Relaxed surfaces of HfSn3O8 (Cmmm)

Miller indices refer to the conventional cell with roughly a = 6.8 Å, b = 6.8 Å, c = 6.4 Å. A slab's termination, or an adsorbate's site, needn't be the most stable one. Unless it was free, the lattice is the bulk crystal's, which may come from another functional.

A (010) slab (4 Hf, 32 O and 12 Sn atoms), relaxed in r2SCAN:
48
Lattice="6.4168 0 0 0 6.7749 0 0 0 27.7656" pbc="T T F"
O 1.626 0 7.429
O 4.791 0 7.429
Hf 0 0 8.499
Sn 3.208 0 8.624
O 0 2.134 8.685
O 3.208 2.132 8.685
O 0 4.641 8.685
O 3.208 4.643 8.685
Sn 1.605 3.387 8.989
Sn 4.812 3.387 8.989
O 1.622 0 10.048
O 4.795 0 10.048
O 1.601 3.387 10.97
O 4.815 3.387 10.97
Sn 1.61 0 12.054
Sn 4.807 0 12.054
O 0 1.319 12.185
O 3.208 1.337 12.171
O 3.208 5.438 12.171
O 0 5.456 12.185
Sn 3.208 3.387 12.314
Hf 0 3.387 12.374
O 1.624 3.387 13.613
O 4.793 3.387 13.613
O 1.624 0 14.152
O 4.793 0 14.152
Hf 0 0 15.391
Sn 3.208 0 15.452
O 0 2.069 15.58
O 3.208 2.051 15.594
O 0 4.706 15.58
O 3.208 4.724 15.594
Sn 1.61 3.387 15.711
Sn 4.807 3.387 15.711
O 1.601 0 16.796
O 4.815 0 16.796
O 1.622 3.387 17.718
O 4.795 3.387 17.718
Sn 1.605 0 18.777
Sn 4.812 0 18.777
O 0 1.253 19.081
O 3.208 1.256 19.081
Sn 3.208 3.387 19.141
O 0 5.522 19.081
O 3.208 5.519 19.081
Hf 0 3.387 19.267
O 1.626 3.387 20.337
O 4.791 3.387 20.337

A (100) slab (4 Hf, 32 O and 12 Sn atoms), relaxed in r2SCAN:
48
Lattice="6.4168 0 0 0 6.7516 0 0 0 27.8083" pbc="T T F"
O 0 0 7.41
O 3.208 0 7.398
Sn 1.615 0 8.559
Sn 4.802 0 8.559
O 1.621 2.12 8.718
O 4.796 2.12 8.718
O 1.621 4.632 8.718
O 4.796 4.632 8.718
Hf 0 3.376 9.027
Sn 3.208 3.376 9.007
O 0 0 10.037
O 3.208 0 10.05
O 0 3.376 10.968
O 3.208 3.376 11.009
Hf 0 0 12.046
Sn 3.208 0 12.066
O 1.603 1.332 12.192
O 4.813 1.332 12.192
O 1.603 5.42 12.192
O 4.813 5.42 12.192
Sn 1.615 3.376 12.36
Sn 4.801 3.376 12.36
O 0 3.376 13.597
O 3.208 3.376 13.65
O 0 0 14.211
O 3.208 0 14.158
Sn 1.615 0 15.448
Sn 4.801 0 15.448
O 1.603 2.044 15.616
O 4.813 2.044 15.616
O 1.603 4.708 15.616
O 4.813 4.708 15.616
Sn 3.208 3.376 15.742
Hf 0 3.376 15.763
O 0 0 16.84
O 3.208 0 16.799
O 0 3.376 17.772
O 3.208 3.376 17.758
Hf 0 0 18.782
Sn 3.208 0 18.801
O 1.621 1.256 19.09
O 4.796 1.256 19.09
O 1.621 5.496 19.09
O 4.796 5.496 19.09
Sn 1.615 3.376 19.249
Sn 4.802 3.376 19.249
O 0 3.376 20.399
O 3.208 3.376 20.41

A (110) slab (3 Hf, 24 O and 9 Sn atoms), relaxed in r2SCAN with the first 16 atoms held:
36
Lattice="4.7824 0 0 0 6.4168 0 0 0 28.824" pbc="T T F"
O 3.325 0 11.748
O 3.336 3.208 11.759
O 0.948 1.612 12.282
O 0.948 4.804 12.282
Hf 0.016 0 13.217
Sn 0.016 3.208 13.217
O 3.868 1.612 14.151
O 3.868 4.804 14.151
O 1.49 0 14.685
O 1.479 3.208 14.674
Sn 2.416 1.61 15.608
Sn 2.416 4.807 15.608
O 3.341 0 16.53
O 3.353 3.208 16.542
O 0.964 1.612 17.065
O 0.964 4.804 17.065
O 0.639 1.624 7.427
O 0.639 4.792 7.427
Hf 0.129 0 8.407
Sn 0.031 3.208 8.463
O 3.699 1.617 9.286
O 3.699 4.8 9.286
O 1.423 0 9.911
O 1.395 3.208 9.959
Sn 2.401 1.615 10.828
Sn 2.401 4.801 10.828
Hf 0.04 0 17.996
Sn 0.031 3.208 18
O 3.849 1.608 18.908
O 3.849 4.808 18.908
O 1.401 0 19.545
O 1.379 3.208 19.535
Sn 2.499 1.603 20.418
Sn 2.499 4.814 20.418
O 3.126 0 21.444
O 3.069 3.208 21.46
